Relaxed point defects in HfTi4N5 (P63/mmc)

Each is one defect in a periodic cell, named by the atoms that it adds and removes. Nearby atoms may have rearranged, and its site needn't be the most stable one. Unless it was free, the lattice is the bulk crystal's, which may come from another functional.

One interstitial H atom (HHf8N40Ti32), relaxed in r2SCAN with the lattice free:
81
Lattice="3.0277 5.2442 0 3.0277 -5.2442 0 0 0 -25.037" pbc="T T T"
Ti 3.026 -3.502 -23.863
Ti 1.511 -0.881 -23.851
Ti 4.539 -0.882 -23.863
Ti 3.024 1.742 -23.863
N 3.024 -1.754 -22.637
N 1.511 0.866 -22.637
N 4.539 0.867 -22.63
N 3.026 3.49 -22.637
Ti 1.511 2.615 -21.459
Ti 3.026 -0.006 -21.431
Ti 4.539 2.614 -21.431
Ti 3.024 5.238 -21.431
N 3.016 -3.508 -20.235
N 1.511 -0.881 -20.218
N 4.539 -0.871 -20.235
N 3.034 1.736 -20.235
Hf 3.006 -1.744 -18.797
Hf 1.511 0.845 -18.797
Hf 4.539 0.867 -18.797
H 1.511 2.615 -18.797
Hf 3.045 3.501 -18.797
N 3.016 -3.508 -17.358
N 1.511 -0.881 -17.376
N 4.539 -0.871 -17.358
N 3.034 1.736 -17.358
Ti 3.026 -0.006 -16.162
Ti 4.539 2.614 -16.162
Ti 3.024 5.238 -16.162
Ti 1.511 2.615 -16.134
N 3.024 -1.754 -14.957
N 1.511 0.866 -14.957
N 4.539 0.867 -14.963
N 3.026 3.49 -14.957
Ti 3.026 -3.502 -13.73
Ti 1.511 -0.881 -13.742
Ti 4.539 -0.882 -13.73
Ti 3.024 1.742 -13.73
N 3.025 -0.007 -12.522
N 1.511 2.615 -12.521
N 4.539 2.616 -12.522
N 3.026 5.237 -12.522
Ti 3.026 -1.755 -11.317
Ti 1.511 0.868 -11.317
Ti 4.539 0.867 -11.313
Ti 3.025 3.489 -11.317
N 3.025 -3.503 -10.09
N 1.511 -0.881 -10.089
N 4.539 -0.881 -10.09
N 3.025 1.741 -10.09
Ti 3.026 -0.007 -8.877
Ti 1.511 2.615 -8.879
Ti 4.539 2.615 -8.877
Ti 3.025 5.237 -8.877
N 3.024 -1.754 -7.688
N 1.511 0.866 -7.688
N 4.539 0.867 -7.688
N 3.026 3.49 -7.688
Hf 3.026 -3.503 -6.278
Hf 1.511 -0.881 -6.278
Hf 4.539 -0.882 -6.278
Hf 3.024 1.742 -6.278
N 3.024 -1.754 -4.869
N 1.511 0.866 -4.869
N 4.539 0.867 -4.868
N 3.026 3.49 -4.869
Ti 3.026 -0.007 -3.679
Ti 1.511 2.615 -3.677
Ti 4.539 2.615 -3.679
Ti 3.025 5.237 -3.679
N 3.025 -3.503 -2.466
N 1.511 -0.881 -2.467
N 4.539 -0.881 -2.466
N 3.025 1.741 -2.466
Ti 3.026 -1.755 -1.239
Ti 1.511 0.868 -1.239
Ti 4.539 0.867 -1.244
Ti 3.025 3.489 -1.239
N 3.025 -0.007 -0.034
N 1.511 2.615 -0.035
N 4.539 2.616 -0.034
N 3.026 5.237 -0.034
